Relaxed crystal structures

Mg3ReN4 (Pmn21), relaxed in r2SCAN:
{"group": "Pmn2_1", "cell": {"a": 6.751, "b": 5.786, "c": 5.269}, "sites": [["Mg", "2a", 0, 0.1558, 0], ["Mg", "4b", 0.2475, 0.3343, 0.4983], ["Re", "2a", 0, 0.8303, 0.4915], ["N", "2a", 0, 0.1379, 0.5989], ["N", "2a", 0, 0.8176, 0.1393], ["N", "4b", 0.2313, 0.6835, 0.5984]]}

Sc4ON3 (Cmmm), relaxed in r2SCAN:
{"group": "Cmmm", "cell": {"a": 6.341, "b": 8.952, "c": 3.168}, "sites": [["O", "2a", 0, 0, 0], ["N", "2b", 0.5, 0, 0], ["N", "4f", 0.25, 0.25, 0.5], ["Sc", "4h", 0.2567, 0, 0.5], ["Sc", "4i", 0, 0.2528, 0]]}

Ba3ReN4 (Pmn21), relaxed in r2SCAN:
{"group": "Pmn2_1", "cell": {"a": 8.143, "b": 7.558, "c": 5.883}, "sites": [["Ba", "2a", 0, 0.1248, 0], ["Ba", "4b", 0.2417, 0.3445, 0.4883], ["Re", "2a", 0, 0.8307, 0.5363], ["N", "2a", 0, 0.0703, 0.481], ["N", "2a", 0, 0.811, 0.8445], ["N", "4b", 0.1869, 0.7209, 0.4392]]}
